Relaxed structures from a DFT study of the I2 stacking fault on (0001) in a random wurtzite Al0.833In0.167N alloy

They can include metastable forms and reference structures, such as a clean host or a free molecule. Learned potentials proposed many of the starting structures, and made any amorphous part.

The alloy (Al60In12N72), relaxed in r2SCAN:
144
Lattice="9.5284 -5.5012 0 0 11.0025 0 1.5881 -0.9169 15.3756" pbc="T T T"
In 3.154 -1.783 0.228
In 6.409 -1.832 0.319
Al 9.545 -1.822 0.336
Al 7.973 0.943 0.276
Al 1.541 1.024 0.257
Al 4.774 0.994 0.295
Al 3.213 3.661 0.342
Al 6.36 3.661 0.264
Al 9.442 3.658 0.274
Al 4.836 6.289 0.316
Al 1.54 6.351 0.343
Al 7.95 6.394 0.272
N 7.975 -4.554 2.19
N 9.509 -1.82 2.235
N 4.744 0.924 2.206
N 7.899 0.889 2.214
N 1.572 1.142 2.152
N 9.341 3.56 2.175
N 6.351 3.655 2.181
N 1.432 6.304 2.202
N 5.002 6.296 2.205
N 3.308 -1.744 2.309
N 3.221 3.69 2.263
N 6.38 -1.812 2.454
Al 6.319 1.841 2.747
Al 9.511 -3.609 2.83
Al 9.486 1.77 2.812
Al 3.181 1.862 2.835
Al 7.883 4.625 2.777
Al 6.421 -3.664 2.899
In 1.504 -0.855 2.891
Al 4.788 -0.867 2.93
Al 7.99 -0.904 2.882
Al 1.586 4.537 2.851
Al 4.821 4.54 2.869
In 3.221 7.244 2.874
N 6.164 1.925 4.616
N 9.725 1.729 4.703
N 7.924 4.816 4.686
N 6.365 -3.603 4.814
N 9.541 -3.634 4.759
N 4.578 -0.999 4.822
N 8.141 -0.969 4.769
N 3.115 1.791 4.766
N 1.662 4.55 4.793
N 4.781 4.592 4.808
N 3.237 7.272 5.009
N 1.512 10.066 5.034
In 7.975 2.782 5.299
Al 9.489 -5.409 5.423
Al 7.982 -2.743 5.425
In 6.36 -0.013 5.436
Al 9.643 -0.034 5.426
Al 1.582 2.746 5.404
Al 4.661 2.75 5.364
Al 6.337 5.587 5.388
Al 3.109 -0.005 5.489
Al 3.208 5.449 5.482
Al 1.652 8.197 5.459
Al 4.776 8.24 5.494
N 9.467 -5.3 7.307
N 4.569 2.632 7.264
N 1.553 2.773 7.339
N 6.357 5.687 7.286
N 1.746 8.118 7.326
N 4.807 -2.732 7.44
N 7.946 -2.686 7.355
N 3.137 -0.008 7.423
N 9.564 -0.017 7.362
N 7.953 2.557 7.391
N 3.199 5.434 7.411
N 6.355 -0.002 7.56
Al 7.915 -4.481 7.992
Al 6.39 -1.821 8.035
Al 9.527 -1.818 7.984
Al 4.741 0.894 8.005
Al 1.536 0.974 7.958
Al 3.125 3.614 7.994
In 6.282 3.668 7.98
In 9.597 3.699 8.028
Al 1.619 6.366 8.001
Al 4.757 6.414 7.984
Al 3.186 9.139 7.965
Al 7.985 0.845 8.062
N 1.377 1.001 9.837
N 2.991 9.076 9.824
N 7.905 -4.563 9.924
N 9.521 -1.8 9.909
N 6.516 -1.744 9.922
N 4.912 0.998 9.881
N 3.163 3.589 9.934
N 4.779 6.194 9.882
N 1.567 6.398 9.911
N 8.009 0.94 9.968
N 6.392 3.637 10.099
N 9.507 3.683 10.156
Al 6.43 0.058 10.536
Al 1.516 2.751 10.5
Al 3.131 5.441 10.469
Al 7.982 -2.739 10.559
Al 9.54 -0.002 10.559
In 3.129 0.051 10.558
Al 4.806 2.744 10.573
Al 7.958 2.723 10.639
Al 6.395 5.448 10.555
Al 9.47 5.527 10.59
Al 1.539 8.201 10.6
In 4.772 8.224 10.552
N 3.003 5.573 12.336
N 1.398 2.642 12.383
N 6.517 5.392 12.436
N 7.919 -2.76 12.494
N 6.383 0.046 12.454
N 9.511 -0.002 12.482
N 4.916 2.656 12.454
N 7.99 2.707 12.542
N 9.539 5.49 12.499
N 1.585 8.265 12.515
N 4.734 -2.535 12.681
N 3.154 0.069 12.692
Al 9.511 -1.823 13.074
Al 6.394 -1.736 13.072
Al 1.519 0.926 13.148
Al 7.957 0.908 13.123
In 3.139 3.603 13.109
Al 6.425 3.604 13.106
Al 9.526 3.67 13.103
Al 1.536 6.443 13.101
In 4.781 6.378 13.13
Al 7.976 6.39 13.088
Al 3.086 -1.757 13.187
Al 4.815 0.904 13.151
N 6.41 -1.615 14.922
N 11.057 -4.521 15.049
N 9.722 -1.729 14.965
N 6.362 3.599 15.027
N 9.498 3.666 15.029
N 7.938 6.249 14.975
N 1.616 6.429 15.025
N 2.948 -1.702 15.069
N 4.773 0.948 15.063
N 7.974 0.928 15.055
N 3.202 3.617 15.229
N 4.781 6.192 15.249

The alloy (Al60In12N72), relaxed in r2SCAN:
144
Lattice="9.5284 -5.5012 0 0 11.0025 0 -1.5881 -0.9169 15.3729" pbc="T T T"
Al 1.529 1.02 0.242
In 3.165 -1.764 0.26
In 6.425 -1.838 0.291
Al 7.986 0.934 0.266
Al 4.794 1.005 0.308
Al 9.434 3.648 0.278
Al 3.206 3.678 0.325
Al 6.359 3.653 0.279
Al 4.83 6.305 0.294
Al 7.944 6.371 0.288
Al 0.012 3.678 0.352
Al 1.532 6.366 0.362
N 1.55 1.135 2.125
N 7.966 -4.613 2.217
N 7.932 0.86 2.184
N 4.783 0.956 2.235
N 6.334 3.631 2.214
N 3.207 3.726 2.23
N 1.427 6.333 2.232
N 4.988 6.335 2.166
N -0.204 9.041 2.172
N -0.022 3.669 2.265
N 6.419 -1.839 2.411
N 3.345 -1.68 2.357
Al 3.159 1.892 2.75
Al 6.401 1.807 2.784
Al -0.038 1.862 2.837
Al 4.803 4.588 2.812
Al 7.871 4.563 2.84
Al 6.425 -3.679 2.884
In 1.477 -0.857 2.868
Al 7.984 -0.909 2.909
Al 4.885 -0.848 2.923
Al 1.577 4.554 2.857
Al -0.064 7.275 2.858
In 3.222 7.293 2.873
N 2.976 1.905 4.616
N 6.556 1.72 4.682
N 4.753 4.797 4.711
N 6.374 -3.64 4.795
N 4.965 -0.961 4.81
N 8.026 -0.927 4.829
N -0.071 1.804 4.768
N 1.609 4.596 4.804
N 7.873 4.571 4.787
N 0.05 7.287 4.782
N 1.354 -1.022 4.989
N 3.188 7.401 5.007
In 4.799 2.75 5.293
Al 7.935 -2.738 5.424
Al 6.471 -0.021 5.447
Al 8.02 2.718 5.355
Al 1.482 2.753 5.361
Al 0.044 5.489 5.44
Al 3.172 5.561 5.436
Al 6.338 5.571 5.383
Al 4.823 -2.739 5.476
Al -0.12 0.006 5.478
In 3.168 -0.028 5.454
Al 1.558 8.206 5.526
N 8.117 2.631 7.239
N 1.39 2.63 7.262
N 3.193 5.654 7.327
N 6.314 5.682 7.278
N 4.787 -2.69 7.397
N 7.907 -2.717 7.352
N -0.073 -0.003 7.415
N 6.394 -0.009 7.375
N 4.783 2.54 7.386
N 0.036 5.461 7.38
N 1.613 8.246 7.466
N 3.171 -0.011 7.579
Al 7.883 -4.52 7.962
Al 3.209 -1.835 8.044
Al 6.358 -1.808 8.004
Al 1.548 0.889 8.001
Al 7.983 0.884 7.974
Al -0.046 3.632 7.982
In 3.112 3.638 7.994
In 6.432 3.681 8.008
Al 1.593 6.401 8.003
Al 4.758 6.504 7.994
Al 0.004 9.145 7.952
Al 4.804 0.835 8.07
N 7.723 -4.496 9.838
N -0.198 9.081 9.812
N 6.347 -1.793 9.922
N 3.333 -1.749 9.93
N 7.923 0.909 9.891
N 1.722 0.997 9.881
N -0.014 3.599 9.925
N 1.602 6.191 9.895
N 4.734 6.433 9.927
N 4.828 0.938 9.971
N 3.213 3.63 10.111
N 6.329 3.678 10.139
Al 7.87 -2.747 10.498
Al 3.247 0.056 10.535
Al -0.049 5.446 10.468
In 1.584 8.226 10.548
Al 4.805 -2.741 10.559
In -0.057 0.05 10.565
Al 6.366 0.005 10.554
Al 1.622 2.744 10.577
Al 4.782 2.72 10.639
Al 7.887 2.704 10.598
Al 3.219 5.445 10.557
Al 6.295 5.522 10.587
N -0.176 5.577 12.332
N 7.754 -2.863 12.379
N 3.336 5.395 12.44
N 4.743 -2.76 12.495
N 3.205 0.049 12.455
N 6.337 0.002 12.476
N 1.732 2.658 12.461
N 4.814 2.708 12.539
N 7.936 2.766 12.511
N 6.364 5.484 12.494
N -0.025 0.068 12.703
N 1.556 8.473 12.678
Al 6.339 -1.822 13.062
Al 3.217 -1.733 13.074
Al 4.782 0.91 13.12
Al 7.888 0.944 13.098
In -0.046 3.611 13.114
Al 3.25 3.604 13.102
Al 6.347 3.668 13.106
In 1.598 6.387 13.131
Al 4.802 6.386 13.081
Al 7.865 -4.575 13.151
Al 1.639 0.904 13.156
Al -0.09 9.241 13.191
N 6.557 -1.732 14.948
N 3.239 -1.605 14.928
N 7.971 0.928 15.016
N 3.189 3.603 15.025
N 6.318 3.655 15.03
N 4.77 6.24 14.964
N 7.867 -4.523 15.055
N 1.6 0.95 15.074
N 4.808 0.929 15.051
N -0.229 9.29 15.074
N 0.014 3.631 15.235
N 1.594 6.212 15.253

The alloy (Al60In12N72), relaxed in r2SCAN:
144
Lattice="9.5284 -5.5012 0 0 11.0025 0 0 1.8337 15.3754" pbc="T T T"
In 3.168 -1.777 0.252
In 6.412 -1.824 0.287
Al 7.984 0.944 0.267
Al 1.532 1.016 0.254
Al 4.787 1.011 0.314
Al 9.457 3.646 0.256
Al 0 3.673 0.346
Al 3.19 3.656 0.326
Al 6.362 3.651 0.275
Al 4.825 6.299 0.296
Al 7.944 6.375 0.286
Al 1.529 6.359 0.362
N 1.549 1.127 2.144
N 9.389 3.537 2.139
N 7.929 0.889 2.189
N 4.777 0.974 2.245
N 6.349 3.639 2.211
N 3.172 3.677 2.229
N 1.423 6.317 2.239
N 4.986 6.316 2.172
N 7.96 6.398 2.22
N 9.473 -1.839 2.254
N 3.369 9.283 2.339
N 6.389 -1.798 2.405
Al 9.487 -3.639 2.846
Al 6.396 1.829 2.807
Al 3.15 1.859 2.818
Al 1.546 4.527 2.846
Al 4.769 4.546 2.776
Al 7.931 4.544 2.784
Al 6.41 7.36 2.848
Al 7.963 -0.883 2.89
Al 4.849 -0.816 2.943
Al 9.473 1.788 2.862
In 3.223 7.263 2.893
In 1.534 10.133 2.884
N 4.567 4.666 4.637
N 2.977 1.713 4.73
N 6.544 1.768 4.716
N 8.132 4.474 4.681
N 6.349 7.546 4.742
N 9.472 -3.692 4.794
N 7.983 -0.866 4.798
N 1.536 4.542 4.778
N 0.07 7.316 4.8
N 4.794 -0.82 4.852
N 3.202 7.341 5.041
N 1.627 10.036 5.009
In 6.381 5.508 5.319
Al 7.942 -2.67 5.384
Al 6.417 0.015 5.441
Al 1.514 2.723 5.414
In 4.748 2.7 5.396
Al 8.037 2.717 5.409
Al 0.015 5.509 5.424
Al 3.074 5.479 5.426
Al 4.778 8.358 5.444
Al 0.044 10.971 5.418
Al 3.18 -0.017 5.487
Al 1.601 8.222 5.527
N 7.912 -2.558 7.276
N 7.965 2.738 7.349
N 2.974 5.367 7.312
N 4.793 8.455 7.333
N 0.137 10.892 7.291
N 3.213 0.019 7.433
N 9.506 0.033 7.352
N 6.376 0.068 7.366
N 1.546 2.724 7.366
N 6.355 5.305 7.408
N 1.596 8.205 7.448
N 4.759 2.733 7.531
Al 9.495 -1.777 7.943
Al 1.589 0.887 7.945
Al 6.361 -1.728 7.997
Al 4.805 0.922 8.028
Al 7.948 0.941 7.989
Al 3.147 3.623 8
Al 1.539 6.375 8.015
In 4.687 6.425 7.988
In 7.995 6.454 8.033
Al 0.014 9.138 7.995
Al 3.175 9.172 7.998
Al 6.382 3.588 8.056
N 9.324 -1.751 9.825
N 1.396 0.826 9.808
N 6.331 -1.811 9.929
N 4.929 1.006 9.916
N 7.937 0.956 9.912
N 3.318 3.737 9.879
N 9.498 3.659 9.906
N 1.575 6.344 9.947
N 3.193 8.952 9.893
N 6.413 3.688 9.963
N 4.8 6.388 10.108
N 7.914 6.436 10.158
In 3.18 -0.019 10.547
Al 9.458 0 10.499
Al 4.839 2.804 10.537
Al 1.539 8.199 10.464
Al 7.889 -2.724 10.593
Al 6.396 0.014 10.559
In 1.538 2.797 10.565
Al 7.947 2.754 10.556
Al 3.215 5.49 10.576
Al 6.365 5.473 10.639
Al 9.475 5.456 10.599
Al 4.81 8.201 10.558
N 1.413 8.326 12.329
N 9.337 -0.114 12.381
N 4.925 8.144 12.443
N 7.952 -2.764 12.5
N 6.328 -0.007 12.496
N 4.793 2.799 12.453
N 7.921 2.751 12.476
N 3.322 5.405 12.461
N 6.4 5.457 12.542
N 9.526 5.517 12.513
N 3.147 0.22 12.675
N 1.563 2.819 12.697
Al 6.389 -1.863 13.086
Al 7.925 0.93 13.066
Al 4.803 1.021 13.076
Al 6.368 3.66 13.123
Al 9.476 3.692 13.093
In 1.542 6.36 13.111
Al 4.835 6.353 13.108
Al 7.936 6.419 13.105
In 3.184 9.135 13.129
Al 9.455 -1.826 13.154
Al 1.503 0.992 13.187
Al 3.226 3.651 13.155
N 4.818 1.155 14.926
N 8.138 1.024 14.951
N 4.769 6.345 15.036
N 7.911 6.406 15.034
N 6.354 8.995 14.972
N 0.032 9.175 15.009
N 9.458 -1.778 15.057
N 1.372 1.042 15.066
N 3.182 3.691 15.068
N 6.392 3.68 15.052
N 1.595 6.375 15.235
N 3.179 8.951 15.25

The alloy (Al60In12N72), relaxed in r2SCAN:
144
Lattice="9.5284 -5.5012 0 0 11.0025 0 -1.5881 0.9169 15.3786" pbc="T T T"
In 3.151 -1.776 0.222
Al 1.536 1.023 0.247
In 6.414 -1.839 0.305
Al 7.979 0.935 0.264
Al 4.779 1 0.315
Al 0.002 3.68 0.344
Al 3.197 3.671 0.333
Al 6.36 3.659 0.287
Al 9.448 3.656 0.261
Al 4.825 6.297 0.305
Al 7.95 6.383 0.278
Al 1.519 6.365 0.358
N 1.569 1.144 2.13
N -0.16 9.06 2.148
N 7.986 -4.585 2.203
N 4.761 0.936 2.248
N 7.915 0.863 2.177
N 6.349 3.646 2.234
N 3.186 3.717 2.239
N 1.394 6.336 2.23
N 4.981 6.313 2.184
N 3.325 -1.723 2.298
N -0.046 3.682 2.252
N 6.393 -1.849 2.433
Al 6.381 1.804 2.775
Al -0.007 1.89 2.834
Al 3.162 1.894 2.8
Al 1.543 4.561 2.849
Al 4.781 4.565 2.832
Al 7.931 4.59 2.8
Al -0.097 7.301 2.849
Al 6.427 -3.701 2.884
Al 4.828 -0.898 2.926
Al 7.957 -0.907 2.911
In 1.521 -0.845 2.884
In 3.199 7.272 2.861
N 6.519 1.712 4.639
N 3.015 1.912 4.69
N 4.61 4.692 4.728
N 8.134 4.692 4.697
N 4.757 -1.123 4.801
N 7.968 -0.936 4.826
N 0.03 1.876 4.754
N 1.549 4.614 4.779
N 6.391 7.295 4.788
N -0.018 7.355 4.768
N 1.607 -0.898 5.013
N 3.124 7.33 4.992
Al 8.016 -4.537 5.347
Al 3.115 3.687 5.341
Al 6.38 -1.879 5.404
In 4.736 0.9 5.426
Al 7.991 0.875 5.424
Al 1.56 0.951 5.447
Al 0.017 3.673 5.408
In 6.381 3.688 5.368
Al 1.52 6.425 5.404
Al 4.761 6.477 5.399
Al 0.021 9.161 5.439
Al 3.166 9.141 5.515
N 8.126 -4.47 7.239
N 3.213 3.479 7.241
N 6.361 -1.799 7.333
N 0.036 3.671 7.349
N 1.381 6.481 7.295
N 4.797 6.623 7.265
N 3.149 -1.81 7.442
N 1.61 0.907 7.382
N 7.925 0.883 7.364
N -0.037 9.151 7.358
N 4.77 0.88 7.547
N 6.353 3.485 7.481
Al 7.947 -2.701 7.918
Al 1.616 2.725 7.944
In 3.147 5.493 7.946
Al 0.016 10.988 7.909
Al 4.774 -2.66 8.003
Al 3.179 0.009 8.035
Al 6.363 -0.008 8.016
Al 7.958 2.687 8.017
Al -0.045 5.471 7.988
In 6.429 5.534 8.036
Al 1.548 8.238 7.969
Al 4.758 2.691 8.053
N 7.748 -2.674 9.811
N 1.76 2.829 9.838
N -0.193 10.905 9.78
N 4.747 -2.725 9.939
N 6.351 0.026 9.939
N 3.314 0.101 9.93
N 7.928 2.718 9.93
N -0.01 5.426 9.936
N 1.594 8.02 9.878
N 4.804 2.788 9.967
N 3.229 5.471 10.079
N 6.332 5.516 10.165
Al 7.876 -0.926 10.512
In -0.025 1.881 10.534
Al -0.046 7.266 10.499
Al 3.223 7.282 10.55
In 1.58 10.05 10.549
Al 6.309 -3.64 10.596
Al 4.795 -0.899 10.571
Al 6.351 1.836 10.562
Al 3.249 1.894 10.564
Al 7.893 4.531 10.598
Al 1.64 4.577 10.557
Al 4.782 4.563 10.654
N 7.754 -1.033 12.389
N 1.742 4.488 12.447
N 3.338 7.222 12.435
N -0.172 7.402 12.354
N 4.736 -0.925 12.502
N 6.326 1.836 12.484
N 3.204 1.882 12.469
N 7.939 4.599 12.511
N 6.369 7.322 12.504
N 4.813 4.542 12.552
N 1.556 -0.702 12.679
N -0.017 1.903 12.677
Al 6.334 0.009 13.067
Al 3.214 0.099 13.081
Al 4.778 2.746 13.138
Al 7.886 2.776 13.098
In -0.038 5.432 13.118
Al 3.249 5.436 13.113
Al 6.35 5.503 13.108
In 1.604 8.212 13.135
Al 4.801 8.22 13.085
Al 7.875 -2.745 13.15
Al -0.089 0.079 13.179
Al 1.638 2.739 13.157
N 3.236 0.228 14.933
N 6.544 0.1 14.953
N 7.963 2.764 15.015
N 3.183 5.432 15.038
N 6.318 5.493 15.037
N 4.763 8.074 14.973
N 7.876 -2.688 15.053
N -0.229 0.136 15.056
N 1.597 2.785 15.071
N 4.797 2.766 15.069
N 0.009 5.462 15.24
N 1.59 8.03 15.255

The alloy (Al60In12N72), relaxed in r2SCAN:
144
Lattice="9.5284 -5.5012 0 0 11.0025 0 0 -1.8337 15.3774" pbc="T T T"
In 3.156 -1.786 0.217
Al 1.536 1.025 0.25
Al 7.948 -4.619 0.28
In 6.415 -1.846 0.301
Al 7.982 0.935 0.271
Al 4.779 0.999 0.324
Al 0.001 3.676 0.344
Al 3.195 3.671 0.329
Al 6.36 3.66 0.29
Al 9.45 3.652 0.262
Al 4.824 6.296 0.299
Al 1.522 6.366 0.357
N 1.567 1.154 2.139
N 7.982 -4.585 2.204
N 9.48 -1.83 2.248
N 7.921 0.862 2.189
N 9.377 3.554 2.15
N 3.178 3.719 2.235
N 6.351 3.651 2.239
N 1.401 6.341 2.227
N 4.978 6.308 2.176
N 3.336 -1.742 2.29
N 4.763 0.935 2.265
N 6.397 -1.869 2.426
Al 6.388 1.812 2.779
Al 3.158 1.908 2.812
Al 1.529 4.565 2.839
Al 4.769 4.566 2.829
Al 7.944 4.595 2.793
Al 6.417 -3.719 2.897
Al 9.51 -3.618 2.851
Al 4.837 -0.917 2.914
Al 7.955 -0.921 2.898
In 1.541 -0.843 2.859
Al 9.447 1.798 2.861
In 3.209 7.26 2.884
N 6.534 1.743 4.651
N 3.016 1.946 4.714
N 4.58 4.689 4.72
N 8.167 4.702 4.68
N 6.364 -3.744 4.815
N 4.78 -1.148 4.78
N 7.955 -0.957 4.8
N 0.005 1.861 4.786
N 1.503 4.626 4.757
N 0.011 7.357 4.794
N 1.663 -0.876 4.978
N 3.143 7.316 5.017
Al 3.059 3.737 5.344
In 6.391 3.74 5.327
Al 7.986 -4.559 5.4
Al 6.389 -1.909 5.402
Al 9.522 -1.837 5.414
In 4.744 0.879 5.363
Al 8.001 0.85 5.385
Al 1.546 6.41 5.442
Al 0.076 9.195 5.399
Al 3.194 -1.869 5.503
Al 1.566 0.962 5.45
Al 4.747 6.43 5.477
N 7.949 -4.551 7.326
N 6.377 -1.885 7.331
N 7.945 0.727 7.284
N 2.979 3.752 7.25
N 0.155 9.271 7.282
N 3.197 -1.86 7.428
N 9.517 -1.865 7.354
N 1.615 0.939 7.38
N 6.36 3.874 7.428
N 1.544 6.406 7.363
N 4.749 6.439 7.406
N 4.792 0.72 7.467
Al 9.523 -5.456 7.932
Al 3.14 5.505 7.948
Al 1.594 8.235 7.932
Al 4.801 -2.731 7.983
Al 7.944 -2.75 7.97
Al 6.39 -0.096 8.002
Al 3.173 -0.043 8.009
Al 1.546 2.743 7.981
In 8.006 2.721 8.034
In 4.691 2.755 8.024
Al 0.002 5.446 7.976
Al 6.361 5.615 8.033
N 9.326 -5.421 9.819
N 1.396 8.152 9.8
N 7.936 -2.715 9.904
N 4.935 -2.633 9.886
N 6.418 0.027 9.932
N 9.503 -0.021 9.897
N 3.319 0.071 9.893
N 1.58 2.693 9.932
N 3.19 5.281 9.862
N 6.33 5.546 9.962
N 4.803 2.721 10.14
N 7.918 2.753 10.165
Al 9.46 -3.666 10.498
Al 4.846 -0.849 10.548
Al 1.541 4.534 10.479
In 3.195 7.32 10.527
Al 6.393 -3.636 10.569
In 1.539 -0.877 10.561
Al 7.947 -0.915 10.553
Al 3.213 1.826 10.588
Al 9.48 1.778 10.603
Al 4.809 4.54 10.565
Al 7.889 4.608 10.592
Al 6.369 1.801 10.654
N 1.411 4.661 12.337
N 9.337 -3.779 12.379
N 4.923 4.479 12.446
N 6.326 -3.667 12.5
N 4.799 -0.865 12.462
N 7.917 -0.914 12.478
N 3.318 1.741 12.471
N 7.955 4.569 12.501
N -0.001 7.349 12.516
N 6.401 1.786 12.554
N 1.566 -0.847 12.696
N 3.151 7.56 12.664
Al 7.922 -2.737 13.068
Al 4.806 -2.645 13.082
Al 6.369 -0.007 13.142
Al 9.473 0.027 13.098
In 1.539 2.694 13.117
Al 4.836 2.687 13.111
Al 7.937 2.751 13.11
In 3.186 5.471 13.123
Al 6.389 5.473 13.082
Al 9.458 -5.493 13.15
Al 3.226 -0.013 13.16
Al 1.501 8.33 13.181
N 4.825 -2.521 14.934
N 8.132 -2.649 14.954
N 4.773 2.678 15.038
N 7.908 2.741 15.04
N 6.352 5.321 14.967
N 0.023 5.512 15.013
N 9.462 -5.44 15.052
N 3.188 0.031 15.076
N 6.387 0.013 15.076
N 1.364 8.385 15.061
N 1.594 2.712 15.239
N 3.178 5.274 15.24

The alloy (Al60In12N72), relaxed in r2SCAN:
144
Lattice="9.5284 -5.5012 0 0 11.0025 0 1.5881 0.9169 15.3777" pbc="T T T"
In 3.155 -1.776 0.222
Al 1.537 1.025 0.248
In 6.413 -1.841 0.307
Al 9.53 -1.82 0.345
Al 7.98 0.934 0.266
Al 4.78 0.999 0.316
Al 3.197 3.674 0.325
Al 6.36 3.658 0.291
Al 9.448 3.652 0.265
Al 4.824 6.297 0.299
Al 7.947 6.383 0.285
Al 1.52 6.362 0.353
N 1.573 1.152 2.138
N 4.762 0.937 2.248
N 7.917 0.859 2.179
N 6.351 3.645 2.238
N 9.369 3.551 2.156
N 3.184 3.724 2.228
N 1.397 6.33 2.221
N 4.976 6.309 2.176
N 7.978 6.418 2.212
N 9.481 -1.817 2.253
N 3.328 9.28 2.3
N 6.387 -1.855 2.433
Al 9.515 -3.609 2.832
Al 6.383 1.8 2.773
Al 3.172 1.911 2.801
Al 4.777 4.564 2.828
Al 7.934 4.589 2.804
Al 4.829 -0.894 2.929
Al 7.95 -0.913 2.909
Al 9.443 1.785 2.852
Al 1.545 4.56 2.853
In 3.195 7.269 2.853
Al 6.407 7.298 2.891
In 1.522 10.16 2.877
N 6.525 1.701 4.635
N 9.545 -3.622 4.75
N 3.045 1.956 4.693
N 4.611 4.683 4.723
N 8.146 4.693 4.704
N 4.759 -1.113 4.806
N 7.949 -0.947 4.82
N 9.537 1.823 4.773
N 1.545 4.611 4.786
N 6.345 7.286 4.802
N 3.117 7.334 4.975
N 1.608 10.121 5.01
In 6.391 3.681 5.344
Al 7.989 6.476 5.339
Al 6.369 -1.888 5.421
Al 9.527 -1.825 5.402
In 4.74 0.905 5.441
Al 8.001 0.865 5.41
Al 1.58 0.987 5.4
Al 9.565 3.633 5.417
Al 3.116 3.724 5.387
Al 1.553 6.405 5.45
Al 4.716 6.447 5.421
Al 3.165 9.14 5.494
N 7.969 6.616 7.216
N 9.533 -1.801 7.325
N 7.955 0.865 7.334
N 1.769 1.055 7.279
N 9.523 3.468 7.309
N 3.209 3.682 7.342
N 4.602 6.484 7.307
N 6.334 -1.822 7.373
N 1.564 6.378 7.382
N 3.162 9.168 7.407
N 6.384 3.459 7.45
N 4.777 0.887 7.584
Al 1.589 2.816 7.932
Al 7.949 -2.672 7.973
Al 3.165 -0.013 7.98
Al 6.398 -0.002 8.004
Al 9.523 -0.008 7.983
Al 7.973 2.647 8.016
Al 4.765 2.727 8.03
Al 3.142 5.486 7.982
In 6.345 5.507 7.999
In 9.594 5.493 7.985
Al 1.594 8.197 7.987
Al 4.744 8.25 7.971
N 2.966 -0.094 9.837
N 1.389 2.839 9.818
N 7.919 -2.732 9.917
N 9.519 0.028 9.911
N 6.529 0.101 9.902
N 4.912 2.835 9.907
N 8.001 2.77 9.94
N 3.169 5.441 9.934
N 4.782 8.036 9.881
N 1.561 8.228 9.906
N 6.405 5.475 10.118
N 9.498 5.506 10.126
In 4.774 -0.928 10.535
Al 1.521 4.588 10.502
Al 3.13 7.285 10.484
Al 9.48 -3.648 10.577
Al 7.983 -0.908 10.562
Al 9.532 1.828 10.557
In 3.129 1.885 10.568
Al 6.433 1.894 10.554
Al 4.81 4.588 10.584
Al 7.96 4.55 10.646
Al 6.401 7.289 10.561
Al 1.523 10.029 10.605
N 3 7.413 12.342
N 1.398 4.472 12.382
N 6.515 7.23 12.443
N 9.544 -3.685 12.492
N 7.915 -0.928 12.495
N 9.504 1.833 12.479
N 6.387 1.883 12.464
N 4.914 4.498 12.467
N 7.993 4.537 12.547
N 1.577 10.101 12.517
N 4.735 -0.692 12.67
N 3.154 1.907 12.701
Al 7.98 -2.783 13.085
Al 9.509 0.009 13.067
Al 6.394 0.101 13.079
Al 7.957 2.744 13.138
In 3.13 5.443 13.113
Al 6.429 5.439 13.111
Al 9.523 5.503 13.114
In 4.777 8.222 13.126
Al 1.53 8.279 13.099
Al 3.085 0.078 13.181
Al 4.816 2.741 13.158
Al 1.516 2.759 13.153
N 6.414 0.227 14.93
N 9.718 0.099 14.952
N 6.364 5.431 15.035
N 9.494 5.493 15.043
N 7.941 8.074 14.971
N 1.61 8.263 15.013
N 11.048 -2.688 15.058
N 2.947 0.133 15.062
N 4.776 2.784 15.072
N 7.975 2.765 15.07
N 3.183 5.461 15.233
N 4.765 8.03 15.246
